Relaxed structures from a DFT study of these cases:
- a 2-atom Mo cluster on bare NiAl(110)
- a single Mo adatom on bare NiAl(110)
- a 3-atom Mo cluster on bare NiAl(110)
- a 4-atom Mo cluster on bare NiAl(110)
- a 5-atom Mo cluster on bare NiAl(110)
- a 6-atom Mo cluster on bare NiAl(110)

They can include metastable forms and reference structures, such as a clean host or a free molecule. Learned potentials proposed many of the starting structures, and made any amorphous part.

A slab (Al32Mo5Ni32), relaxed in RPBE with the first 32 atoms held:
69
Lattice="11.4299 0 0 -5.7149 8.0822 0 0 0 24.6" pbc="T T F"
Al 1.429 0 2
Al 4.286 0 2
Al 7.144 0 2
Al 10.001 0 2
Ni 0 2.021 2
Ni 2.858 2.021 2
Ni 5.715 2.021 2
Ni 8.572 2.021 2
Al -1.429 4.041 2
Al 1.429 4.041 2
Al 4.286 4.041 2
Al 7.144 4.041 2
Ni -2.858 6.062 2
Ni 0 6.062 2
Ni 2.858 6.062 2
Ni 5.715 6.062 2
Ni 0 0 4.021
Ni 2.858 0 4.021
Ni 5.715 0 4.021
Ni 8.572 0 4.021
Al -1.429 2.021 4.021
Al 1.429 2.021 4.021
Al 4.286 2.021 4.021
Al 7.144 2.021 4.021
Ni -2.858 4.041 4.021
Ni 0 4.041 4.021
Ni 2.858 4.041 4.021
Ni 5.715 4.041 4.021
Al -4.286 6.062 4.021
Al -1.429 6.062 4.021
Al 1.429 6.062 4.021
Al 4.286 6.062 4.021
Al 1.435 0.016 6.133
Al 4.279 0.018 6.135
Ni -0.033 2.022 6.079
Ni 2.858 2.035 6.108
Ni 5.746 2.025 6.085
Ni 8.572 2.004 6.082
Al -1.459 4.042 6.07
Al 1.425 4.042 6.144
Al 4.287 4.041 6.148
Al 7.177 4.042 6.064
Ni 2.858 6.048 6.108
Ni -2.858 6.079 6.082
Ni -0.033 6.061 6.078
Ni 5.746 6.059 6.084
Al 1.435 8.067 6.134
Al 4.279 8.065 6.135
Ni 0.002 0.001 8.109
Ni 5.716 0 8.109
Ni -2.858 4.041 8.092
Ni -0.178 4.041 8.105
Ni 5.898 4.041 8.09
Ni 2.856 0.08 8.202
Al 1.314 2.045 8.193
Al 4.4 2.041 8.216
Al 1.312 6.038 8.192
Al 4.401 6.042 8.215
Ni 2.856 8.002 8.203
Al 7.192 1.98 8.316
Al 9.953 1.981 8.312
Al -4.238 6.102 8.316
Al -1.477 6.102 8.312
Ni 2.861 4.043 8.374
Mo 1.092 4.043 10.268
Mo 4.668 4.044 10.258
Mo 2.837 2.209 10.359
Mo 2.837 5.882 10.357
Mo 2.962 4.049 11.958

A slab (Al32Mo6Ni32, net moment 0.4 μB), relaxed in r2SCAN+rVV10 with the first 32 atoms held:
70
Lattice="11.4299 0 0 -5.7149 8.0822 0 0 0 24.6" pbc="T T F"
Al 1.429 0 2
Al 4.286 0 2
Al 7.144 0 2
Al 10.001 0 2
Ni 0 2.021 2
Ni 2.858 2.021 2
Ni 5.715 2.021 2
Ni 8.572 2.021 2
Al -1.429 4.041 2
Al 1.429 4.041 2
Al 4.286 4.041 2
Al 7.144 4.041 2
Ni -2.858 6.062 2
Ni 0 6.062 2
Ni 2.858 6.062 2
Ni 5.715 6.062 2
Ni 0 0 4.021
Ni 2.858 0 4.021
Ni 5.715 0 4.021
Ni 8.572 0 4.021
Al -1.429 2.021 4.021
Al 1.429 2.021 4.021
Al 4.286 2.021 4.021
Al 7.144 2.021 4.021
Ni -2.858 4.041 4.021
Ni 0 4.041 4.021
Ni 2.858 4.041 4.021
Ni 5.715 4.041 4.021
Al -4.286 6.062 4.021
Al -1.429 6.062 4.021
Al 1.429 6.062 4.021
Al 4.286 6.062 4.021
Al 4.278 0.005 6.041
Ni 0.001 2.039 6.031
Ni 2.809 2.025 6.007
Ni 5.727 2.01 6.04
Ni 8.614 2.017 6.024
Al 7.16 4.025 6.033
Ni 5.708 6.024 6.038
Ni -2.865 6.061 6.021
Ni 0.001 6.096 6.049
Al -4.337 8.073 5.964
Al 4.318 8.068 5.978
Al 7.155 0.002 6.074
Al 4.281 4.031 6.078
Al -1.399 4.066 6.057
Al 1.416 4.065 6.07
Ni 2.869 6.044 6.072
Ni 8.763 0.018 7.947
Ni -2.823 4.054 7.945
Ni -3.036 8.035 7.88
Ni 5.711 8.066 7.925
Al 4.181 2.048 8.009
Ni 5.652 0.085 8.075
Al 1.376 2.012 8.127
Al 7.261 2.004 8.103
Ni 5.824 3.949 8.053
Ni 0.007 4.109 8.064
Ni 2.78 4.086 8.092
Al -1.47 6.088 8.149
Al -1.383 2.058 8.159
Al 7.123 6.023 8.156
Al 1.443 6.134 8.152
Al 4.31 6.053 8.15
Mo 7.5 0.055 10.068
Mo 3.725 0.239 10.052
Mo 5.586 1.692 10.203
Mo 4.5 4.049 10.187
Mo 2.82 2.749 10.349
Mo -0.027 6.851 10.337

A slab (Al32Mo6Ni32, net moment 1 μB), relaxed in r2SCAN+rVV10 with the first 32 atoms held:
70
Lattice="11.4299 0 0 -5.7149 8.0822 0 0 0 24.6" pbc="T T F"
Al 1.429 0 2
Al 4.286 0 2
Al 7.144 0 2
Al 10.001 0 2
Ni 0 2.021 2
Ni 2.858 2.021 2
Ni 5.715 2.021 2
Ni 8.572 2.021 2
Al -1.429 4.041 2
Al 1.429 4.041 2
Al 4.286 4.041 2
Al 7.144 4.041 2
Ni -2.858 6.062 2
Ni 0 6.062 2
Ni 2.858 6.062 2
Ni 5.715 6.062 2
Ni 0 0 4.021
Ni 2.858 0 4.021
Ni 5.715 0 4.021
Ni 8.572 0 4.021
Al -1.429 2.021 4.021
Al 1.429 2.021 4.021
Al 4.286 2.021 4.021
Al 7.144 2.021 4.021
Ni -2.858 4.041 4.021
Ni 0 4.041 4.021
Ni 2.858 4.041 4.021
Ni 5.715 4.041 4.021
Al -4.286 6.062 4.021
Al -1.429 6.062 4.021
Al 1.429 6.062 4.021
Al 4.286 6.062 4.021
Ni -0.005 2.022 6.04
Ni 2.884 2.02 6.023
Ni 5.672 2.02 5.968
Ni 8.597 2.025 5.993
Al 7.12 4.061 5.997
Ni 5.72 6.082 6.048
Al 1.407 8.066 5.993
Al 4.3 8.08 6.049
Al 1.433 0.002 6.057
Al -1.41 4.044 6.058
Al 1.436 4.04 6.061
Al 4.297 4.056 6.06
Ni 0.004 6.048 6.052
Ni -2.854 6.054 6.064
Ni 2.86 6.066 6.055
Al -1.421 8.066 6.059
Al 7.093 2.028 7.858
Ni 2.779 7.986 7.942
Ni 2.889 0.012 7.976
Ni 2.893 4.028 7.984
Ni 5.772 4.067 8.03
Ni 8.498 4.112 7.953
Ni 0.068 8.053 8.033
Ni 0.002 0.049 8.058
Al 1.489 2.019 8.055
Al 9.832 1.993 8.127
Ni 0.018 4.012 8.08
Al 4.316 6.034 8.138
Al 4.341 2.018 8.163
Al 1.424 5.999 8.204
Al -4.303 6.123 8.191
Al -1.41 6.087 8.161
Mo 7.473 0.802 10.126
Mo 9.725 0 10.24
Mo 7.576 3.163 10.164
Mo -1.602 3.918 10.153
Mo -0.131 2.06 10.26
Mo 9.45 1.789 11.743

A slab (Al32Mo6Ni32, net moment 1 μB), relaxed in r2SCAN+rVV10 with the first 32 atoms held:
70
Lattice="11.4299 0 0 -5.7149 8.0822 0 0 0 24.6" pbc="T T F"
Al 1.429 0 2
Al 4.286 0 2
Al 7.144 0 2
Al 10.001 0 2
Ni 0 2.021 2
Ni 2.858 2.021 2
Ni 5.715 2.021 2
Ni 8.572 2.021 2
Al -1.429 4.041 2
Al 1.429 4.041 2
Al 4.286 4.041 2
Al 7.144 4.041 2
Ni -2.858 6.062 2
Ni 0 6.062 2
Ni 2.858 6.062 2
Ni 5.715 6.062 2
Ni 0 0 4.021
Ni 2.858 0 4.021
Ni 5.715 0 4.021
Ni 8.572 0 4.021
Al -1.429 2.021 4.021
Al 1.429 2.021 4.021
Al 4.286 2.021 4.021
Al 7.144 2.021 4.021
Ni -2.858 4.041 4.021
Ni 0 4.041 4.021
Ni 2.858 4.041 4.021
Ni 5.715 4.041 4.021
Al -4.286 6.062 4.021
Al -1.429 6.062 4.021
Al 1.429 6.062 4.021
Al 4.286 6.062 4.021
Al 4.285 0 6.034
Al 10.001 0 6.003
Ni 2.86 2.018 6.034
Ni 5.712 2.017 6.036
Al 1.447 4.039 6.025
Al 7.127 4.038 6.024
Al -1.428 4.057 6.014
Ni -2.88 6.06 6.025
Ni 0.023 6.062 6.023
Ni 2.872 6.056 6.032
Ni 5.702 6.056 6.036
Al -4.292 8.08 6.03
Al 1.435 8.081 6.032
Ni -0.033 2.023 6.051
Ni 8.604 2.023 6.053
Al 4.285 4.037 6.098
Ni -2.884 4.153 7.94
Ni 0.026 4.157 7.945
Ni 2.908 8.018 7.949
Ni 5.668 8.015 7.944
Ni 2.855 0.009 7.952
Ni 5.717 0.007 7.955
Al 1.427 1.962 8.047
Ni 2.779 4.028 8.038
Ni 5.792 4.026 8.036
Al 4.285 2.041 8.148
Al 7.143 1.962 8.051
Al -1.431 6.146 8.064
Al -1.427 2.137 8.249
Al 4.288 5.998 8.194
Al -4.305 6.094 8.198
Al 1.45 6.096 8.195
Mo 0.566 3.207 10.178
Mo 8.008 3.223 10.176
Mo -1.427 4.438 10.224
Mo -0.117 0.905 10.25
Mo 8.686 0.91 10.254
Mo -1.433 2.164 11.752

A slab (Al32Mo6Ni32, net moment 0.8 μB), relaxed in r2SCAN+rVV10 with the first 32 atoms held:
70
Lattice="11.4299 0 0 -5.7149 8.0822 0 0 0 24.6" pbc="T T F"
Al 1.429 0 2
Al 4.286 0 2
Al 7.144 0 2
Al 10.001 0 2
Ni 0 2.021 2
Ni 2.858 2.021 2
Ni 5.715 2.021 2
Ni 8.572 2.021 2
Al -1.429 4.041 2
Al 1.429 4.041 2
Al 4.286 4.041 2
Al 7.144 4.041 2
Ni -2.858 6.062 2
Ni 0 6.062 2
Ni 2.858 6.062 2
Ni 5.715 6.062 2
Ni 0 0 4.021
Ni 2.858 0 4.021
Ni 5.715 0 4.021
Ni 8.572 0 4.021
Al -1.429 2.021 4.021
Al 1.429 2.021 4.021
Al 4.286 2.021 4.021
Al 7.144 2.021 4.021
Ni -2.858 4.041 4.021
Ni 0 4.041 4.021
Ni 2.858 4.041 4.021
Ni 5.715 4.041 4.021
Al -4.286 6.062 4.021
Al -1.429 6.062 4.021
Al 1.429 6.062 4.021
Al 4.286 6.062 4.021
Ni -0.015 1.996 6.012
Ni 2.815 2.012 5.982
Ni 8.619 2.018 6.03
Ni 5.731 2.054 6.009
Al 1.386 4.041 5.999
Al 7.189 4.048 6.045
Al 4.264 4.057 6.028
Ni 5.731 6.033 6.037
Ni -2.81 6.085 6.043
Ni -0.004 6.075 6.039
Ni 2.809 6.067 6.032
Al 4.305 0.015 6.058
Al 7.131 0.02 6.053
Al -1.404 4.045 6.054
Al -4.294 8.053 6.054
Al 4.299 8.056 6.056
Al 4.205 2.086 7.942
Ni 2.688 4.14 7.949
Ni 2.871 0.017 8.029
Ni 8.58 0.004 7.961
Al 1.358 1.933 8.022
Ni -2.759 4.03 8.042
Ni 0.045 4.031 8.036
Ni 5.751 4.026 8.017
Ni 5.721 0.101 8.073
Al 7.248 2.027 8.06
Al -4.157 6.045 8.091
Al 4.194 6.041 8.075
Ni 5.701 7.946 8.064
Al -1.386 1.982 8.173
Al -1.384 6.083 8.176
Al 1.369 6.138 8.172
Mo 5.581 2.076 10.119
Mo 4.174 4.026 10.07
Mo 2.868 1.473 10.23
Mo 1.746 3.349 10.207
Mo 7.058 4.061 10.176
Mo 5.764 5.907 10.201

A slab (Al32Mo6Ni32, net moment 1.3 μB), relaxed in r2SCAN+rVV10 with the first 32 atoms held:
70
Lattice="11.4299 0 0 -5.7149 8.0822 0 0 0 24.6" pbc="T T F"
Al 1.429 0 2
Al 4.286 0 2
Al 7.144 0 2
Al 10.001 0 2
Ni 0 2.021 2
Ni 2.858 2.021 2
Ni 5.715 2.021 2
Ni 8.572 2.021 2
Al -1.429 4.041 2
Al 1.429 4.041 2
Al 4.286 4.041 2
Al 7.144 4.041 2
Ni -2.858 6.062 2
Ni 0 6.062 2
Ni 2.858 6.062 2
Ni 5.715 6.062 2
Ni 0 0 4.021
Ni 2.858 0 4.021
Ni 5.715 0 4.021
Ni 8.572 0 4.021
Al -1.429 2.021 4.021
Al 1.429 2.021 4.021
Al 4.286 2.021 4.021
Al 7.144 2.021 4.021
Ni -2.858 4.041 4.021
Ni 0 4.041 4.021
Ni 2.858 4.041 4.021
Ni 5.715 4.041 4.021
Al -4.286 6.062 4.021
Al -1.429 6.062 4.021
Al 1.429 6.062 4.021
Al 4.286 6.062 4.021
Ni 0.046 2.022 5.963
Ni 2.833 2.015 6.026
Ni 5.707 2.014 6.022
Ni 8.555 2.011 5.971
Al -1.408 4.055 6.007
Ni -2.855 6.049 6.046
Ni 5.711 6.029 6.044
Ni 0.001 6.072 6.048
Al 1.403 8.073 6.047
Al 4.32 8.054 5.996
Al 4.274 4.034 6.062
Al 7.132 4.038 6.062
Al 1.42 4.053 6.058
Ni 2.85 6.067 6.061
Al -4.298 8.062 6.063
Al -1.433 8.076 6.071
Al -1.391 2.004 7.845
Ni 2.928 8.004 7.933
Al 7.262 2.018 8.027
Ni -0.042 4.042 8.035
Ni 2.808 4.023 7.976
Ni -2.77 4.079 7.989
Ni -2.894 8.077 7.981
Ni 5.71 0.016 8.096
Al 4.222 2.003 8.072
Ni 5.681 3.975 8.083
Al 7.127 6.071 8.126
Ni 5.653 8.033 8.056
Al 1.371 2.004 8.165
Al 1.404 6.031 8.185
Al 4.298 5.99 8.191
Al -1.421 6.096 8.184
Mo 9.722 0.71 10.083
Mo 7.425 0.154 10.161
Mo 5.922 1.975 10.217
Mo -1.556 3.173 10.167
Mo 7.274 3.946 10.16
Mo 8.235 2.392 11.621

A slab (Al32Mo6Ni32, net moment 1.2 μB), relaxed in r2SCAN+rVV10 with the first 32 atoms held:
70
Lattice="11.4299 0 0 -5.7149 8.0822 0 0 0 24.6" pbc="T T F"
Al 1.429 0 2
Al 4.286 0 2
Al 7.144 0 2
Al 10.001 0 2
Ni 0 2.021 2
Ni 2.858 2.021 2
Ni 5.715 2.021 2
Ni 8.572 2.021 2
Al -1.429 4.041 2
Al 1.429 4.041 2
Al 4.286 4.041 2
Al 7.144 4.041 2
Ni -2.858 6.062 2
Ni 0 6.062 2
Ni 2.858 6.062 2
Ni 5.715 6.062 2
Ni 0 0 4.021
Ni 2.858 0 4.021
Ni 5.715 0 4.021
Ni 8.572 0 4.021
Al -1.429 2.021 4.021
Al 1.429 2.021 4.021
Al 4.286 2.021 4.021
Al 7.144 2.021 4.021
Ni -2.858 4.041 4.021
Ni 0 4.041 4.021
Ni 2.858 4.041 4.021
Ni 5.715 4.041 4.021
Al -4.286 6.062 4.021
Al -1.429 6.062 4.021
Al 1.429 6.062 4.021
Al 4.286 6.062 4.021
Al 1.463 0.011 5.999
Al 4.252 0.011 6
Ni 0.046 2.038 6.011
Ni 5.669 2.037 6.011
Ni 8.572 1.985 5.994
Al -1.434 4.035 6.031
Al 7.149 4.036 6.031
Ni -0.035 6.064 6.04
Ni 5.75 6.065 6.04
Al 1.396 8.068 6.023
Al 4.319 8.068 6.022
Ni 2.858 2.058 6.06
Al 1.428 4.07 6.089
Al 4.287 4.07 6.089
Ni -2.857 6.048 6.051
Ni 2.857 6.082 6.054
Ni 2.857 0.037 7.946
Ni 0.132 0.022 7.955
Ni 5.582 0.022 7.956
Al 7.135 1.988 7.951
Al 10.009 1.988 7.951
Ni -0.085 4.043 8.034
Ni 5.801 4.043 8.034
Ni -2.857 4.112 8.029
Ni 2.858 8.022 7.95
Ni 2.857 4.109 8.056
Al 1.427 2.071 8.18
Al 4.288 2.071 8.18
Al -4.265 6.091 8.184
Al -1.45 6.091 8.185
Al 1.331 6.053 8.154
Al 4.384 6.053 8.154
Mo 7.082 0.317 10.006
Mo 10.064 0.317 10.007
Mo -1.76 3.309 10.205
Mo 7.477 3.31 10.205
Mo 2.858 6.597 10.264
Mo 8.573 1.394 11.524

A slab (Al32Mo6Ni32, net moment 0.5 μB), relaxed in RPBE with the first 32 atoms held:
70
Lattice="11.4299 0 0 -5.7149 8.0822 0 0 0 24.6" pbc="T T F"
Al 1.429 0 2
Al 4.286 0 2
Al 7.144 0 2
Al 10.001 0 2
Ni 0 2.021 2
Ni 2.858 2.021 2
Ni 5.715 2.021 2
Ni 8.572 2.021 2
Al -1.429 4.041 2
Al 1.429 4.041 2
Al 4.286 4.041 2
Al 7.144 4.041 2
Ni -2.858 6.062 2
Ni 0 6.062 2
Ni 2.858 6.062 2
Ni 5.715 6.062 2
Ni 0 0 4.021
Ni 2.858 0 4.021
Ni 5.715 0 4.021
Ni 8.572 0 4.021
Al -1.429 2.021 4.021
Al 1.429 2.021 4.021
Al 4.286 2.021 4.021
Al 7.144 2.021 4.021
Ni -2.858 4.041 4.021
Ni 0 4.041 4.021
Ni 2.858 4.041 4.021
Ni 5.715 4.041 4.021
Al -4.286 6.062 4.021
Al -1.429 6.062 4.021
Al 1.429 6.062 4.021
Al 4.286 6.062 4.021
Al 4.306 0.015 6.144
Al 7.129 0.019 6.138
Ni -0.012 1.996 6.077
Ni 2.82 2.017 6.056
Ni 8.614 2.015 6.097
Ni 5.728 2.054 6.073
Al -1.407 4.044 6.127
Al 1.388 4.043 6.075
Al 7.186 4.047 6.126
Al 4.266 4.057 6.102
Ni 5.731 6.035 6.107
Ni -2.815 6.082 6.11
Ni -0.004 6.075 6.097
Ni 2.815 6.068 6.104
Al -4.292 8.055 6.136
Al 4.3 8.055 6.139
Ni 8.581 0.002 8.114
Al 4.204 2.083 8.083
Ni 2.693 4.133 8.087
Ni 2.866 0.006 8.188
Al 1.362 1.941 8.168
Al 7.247 2.035 8.203
Ni -2.739 4.029 8.191
Ni 0.03 4.033 8.184
Ni 5.74 4.025 8.172
Al -4.164 6.032 8.237
Al 4.203 6.04 8.227
Ni 5.708 7.956 8.231
Ni 5.721 0.102 8.26
Al -1.381 1.976 8.329
Al -1.381 6.087 8.322
Al 1.366 6.138 8.325
Mo 5.565 2.049 10.309
Mo 4.169 4.035 10.275
Mo 2.865 1.476 10.419
Mo 1.724 3.36 10.401
Mo 7.074 4.053 10.376
Mo 5.773 5.918 10.412

A slab (Al32Mo6Ni32, net moment 0.2 μB), relaxed in RPBE with the first 32 atoms held:
70
Lattice="11.4299 0 0 -5.7149 8.0822 0 0 0 24.6" pbc="T T F"
Al 1.429 0 2
Al 4.286 0 2
Al 7.144 0 2
Al 10.001 0 2
Ni 0 2.021 2
Ni 2.858 2.021 2
Ni 5.715 2.021 2
Ni 8.572 2.021 2
Al -1.429 4.041 2
Al 1.429 4.041 2
Al 4.286 4.041 2
Al 7.144 4.041 2
Ni -2.858 6.062 2
Ni 0 6.062 2
Ni 2.858 6.062 2
Ni 5.715 6.062 2
Ni 0 0 4.021
Ni 2.858 0 4.021
Ni 5.715 0 4.021
Ni 8.572 0 4.021
Al -1.429 2.021 4.021
Al 1.429 2.021 4.021
Al 4.286 2.021 4.021
Al 7.144 2.021 4.021
Ni -2.858 4.041 4.021
Ni 0 4.041 4.021
Ni 2.858 4.041 4.021
Ni 5.715 4.041 4.021
Al -4.286 6.062 4.021
Al -1.429 6.062 4.021
Al 1.429 6.062 4.021
Al 4.286 6.062 4.021
Ni 0.044 2.022 6.027
Ni 8.555 2.01 6.05
Ni 2.838 2.016 6.088
Ni 5.701 2.017 6.093
Al 4.272 4.038 6.146
Al 7.135 4.037 6.148
Al -1.409 4.051 6.085
Al 1.423 4.053 6.132
Ni -2.852 6.045 6.113
Ni 5.714 6.032 6.115
Ni 0 6.07 6.119
Ni 2.851 6.071 6.135
Al -4.291 8.06 6.133
Al 1.4 8.074 6.12
Al 4.318 8.058 6.07
Al -1.434 8.076 6.154
Al -1.389 2.004 7.979
Ni 2.791 4.028 8.128
Ni -2.755 4.072 8.15
Ni 2.917 8.01 8.067
Ni -2.907 8.072 8.13
Al 4.207 2.002 8.218
Al 7.254 2.019 8.172
Ni 5.662 3.982 8.241
Ni -0.02 4.053 8.184
Ni 5.681 8.026 8.199
Ni 5.709 0.022 8.252
Al 1.368 2.003 8.335
Al 1.405 6.049 8.349
Al 7.13 6.048 8.271
Al -1.42 6.101 8.339
Al 4.291 5.996 8.353
Mo 9.798 0.688 10.25
Mo 7.463 0.158 10.38
Mo 5.917 1.998 10.385
Mo -1.472 3.127 10.371
Mo 7.302 3.93 10.358
Mo 8.288 2.373 11.832
